Relaxed crystal structures

HfGeO4 (I41/a), relaxed in r2SCAN:
{"group": "I4_1/a", "origin": 1, "cell": {"a": 4.854, "c": 10.52}, "sites": [["Ge", "4a", 0, 0, 0], ["Hf", "4b", 0, 0, 0.5], ["O", "16f", 0.2683, 0.1725, 0.0817]]}

HfAs2O7 (P21), relaxed in r2SCAN:
{"group": "P2_1", "cell": {"a": 5.208, "b": 8.5, "c": 7.611, "beta": 106.01}, "sites": [["Hf", "2a", 0.2103, 0.25, 0.2304], ["As", "2a", 0.7633, 0.4899, 0.3875], ["As", "2a", 0.6006, 0.0675, 0.9948], ["O", "2a", 0.3987, 0.0703, 0.1301], ["O", "2a", 0.8431, 0.1999, 0.0553], ["O", "2a", 0.7145, 0.8873, 0.9754], ["O", "2a", 0.4164, 0.1244, 0.7748], ["O", "2a", 0.1568, 0.0968, 0.4228], ["O", "2a", 0.0356, 0.4385, 0.3283], ["O", "2a", 0.5695, 0.3361, 0.3974]]}

HfTeO5 (P-1), relaxed in r2SCAN:
{"group": "P-1", "cell": {"a": 6.864, "b": 4.846, "c": 5.519, "alpha": 91.15, "beta": 103.52, "gamma": 107.91}, "sites": [["Te", "2i", 0.2921, 0.4036, 0.2782], ["Hf", "2i", 0.26, 0.884, 0.7751], ["O", "2i", 0.0357, 0.1126, 0.2612], ["O", "2i", 0.2171, 0.5345, 0.9683], ["O", "2i", 0.2127, 0.6713, 0.4492], ["O", "2i", 0.587, 0.7055, 0.381], ["O", "2i", 0.5918, 0.8566, 0.8682]]}

Hf2TeO7 (P21/c), relaxed in r2SCAN:
{"group": "P2_1/n", "cell": {"a": 4.857, "b": 17.948, "c": 5.631, "beta": 90.52}, "sites": [["Te", "4e", 0.284, 0.1021, 0.2063], ["Hf", "4e", 0.7706, 0.092, 0.7042], ["Hf", "4e", 0.2863, 0.2512, 0.5321], ["O", "4e", 0.0892, 0.0132, 0.2451], ["O", "4e", 0.471, 0.0735, 0.9369], ["O", "4e", 0.5594, 0.0711, 0.4167], ["O", "4e", 0.4848, 0.2009, 0.229], ["O", "4e", 0.5832, 0.2034, 0.7331], ["O", "4e", 0.081, 0.1483, 0.4744], ["O", "4e", 1.0073, 0.149, -0.0065]]}

Hf3Te2O12 (Ia-3d), relaxed in r2SCAN:
{"group": "Ia-3d", "cell": {"a": 11.626}, "sites": [["Te", "16a", 0, 0, 0], ["Hf", "24c", 0.125, 0, 0.25], ["O", "96h", -0.0255, 0.0609, 0.1517]]}

HfAs2O7 (P212121), relaxed in r2SCAN:
{"group": "P2_12_12_1", "cell": {"a": 8.58, "b": 8.756, "c": 8.718}, "sites": [["Hf", "4a", -0.0097, 1.0181, -0.0063], ["As", "4a", 0.3968, 0.3764, 0.3963], ["As", "4a", 0.6133, 0.5961, 0.6151], ["O", "4a", 0.5598, 0.4689, 0.4707], ["O", "4a", 0.2344, 0.4378, 0.4778], ["O", "4a", 0.4306, 0.1929, 0.4278], ["O", "4a", 0.3954, 0.4175, 0.2116], ["O", "4a", 0.8048, 0.5999, 0.5961], ["O", "4a", 0.538, 0.7657, 0.5791], ["O", "4a", 0.555, 0.5303, 0.7837]]}

HfAs2O7 (P21), relaxed in r2SCAN:
{"group": "P2_1", "cell": {"a": 12.05, "b": 8.446, "c": 12.126, "beta": 90.69}, "sites": [["Hf", "2a", 0.1074, 0, 0.3634], ["Hf", "2a", 0.1351, 0.017, 0.8623], ["Hf", "2a", 0.363, 0.5448, 0.1108], ["Hf", "2a", 0.3873, 0.5195, 0.6177], ["As", "2a", 0.0298, 0.4077, 0.3776], ["As", "2a", 0.1113, 0.6444, 0.9901], ["As", "2a", 0.1498, 0.4124, 0.7811], ["As", "2a", 0.2465, 0.6236, 0.3708], ["As", "2a", 0.2716, 0.1368, 0.1246], ["As", "2a", 0.3558, 0.1164, 0.5226], ["As", "2a", 0.3908, 0.9042, 0.7476], ["As", "2a", 0.4973, 0.9224, 0.1265], ["O", "2a", 0, 0.1057, 0.9365], ["O", "2a", 0.0061, 0.9536, 0.4951], ["O", "2a", 0.0186, 0.4263, 0.74], ["O", "2a", 0.0309, 0.2145, 0.3562], ["O", "2a", 0.0438, 0.0033, 0.7171], ["O", "2a", 0.082, 0.7918, 0.905], ["O", "2a", 0.1484, 0.4752, 0.918], ["O", "2a", 0.1573, 0.7695, 0.3509], ["O", "2a", 0.1712, 0.4482, 0.3643], ["O", "2a", 0.1929, 0.2266, 0.7977], ["O", "2a", 0.2126, 0.0616, 0.2363], ["O", "2a", 0.2198, 0.0607, 0.0088], ["O", "2a", 0.2198, 0.6683, 0.074], ["O", "2a", 0.2318, 0.0531, 0.4795], ["O", "2a", 0.2387, 0.5151, 0.7056], ["O", "2a", 0.2668, 0.8903, 0.804], ["O", "2a", 0.2756, 0.334, 0.1287], ["O", "2a", 0.3066, 0.6394, 0.4939], ["O", "2a", 0.3416, 0.6035, 0.2742], ["O", "2a", 0.3583, 0.3133, 0.5306], ["O", "2a", 0.3818, 0.0654, 0.6593], ["O", "2a", 0.3972, 0.4791, 0.9514], ["O", "2a", 0.4123, 0.0895, 0.1272], ["O", "2a", 0.4254, 0.7396, 0.6825], ["O", "2a", 0.4337, 0.7637, 0.0776], ["O", "2a", 0.4577, 0.0352, 0.4517], ["O", "2a", 0.4609, 0.3965, 0.744], ["O", "2a", 0.486, 0.9553, 0.841]]}

HfAs2O7 (C2), relaxed in r2SCAN:
{"group": "C2", "cell": {"a": 7.032, "b": 8.35, "c": 4.924, "beta": 102.72}, "sites": [["Hf", "2a", 0, 0.328, 0], ["As", "4c", 0.1989, -0.0251, 0.4089], ["O", "2b", 0, 0.8806, 0.5], ["O", "4c", 0.3673, 0.9936, 0.7033], ["O", "4c", 0.1268, 0.1528, 0.272], ["O", "4c", 0.2601, 0.852, 0.1764]]}

HfAs2O7 (P21/c), relaxed in r2SCAN:
{"group": "P2_1/c", "cell": {"a": 5.424, "b": 13.27, "c": 10.188, "beta": 121.48}, "sites": [["Hf", "4e", 0.1313, 0.1532, 0.345], ["As", "4e", 0.283, 0.6864, 0.5653], ["As", "4e", 0.3903, 0.0204, 0.69], ["O", "4e", 0.0194, 0.6768, 0.3827], ["O", "4e", 0.1395, 0.5282, 0.2183], ["O", "4e", 0.1822, 0.7457, 0.1665], ["O", "4e", 0.2681, 0.1197, 0.573], ["O", "4e", 0.3295, 0.5623, 0.6313], ["O", "4e", 0.4034, 0.2233, 0.9111], ["O", "4e", 0.4618, 0.0665, 0.3648]]}
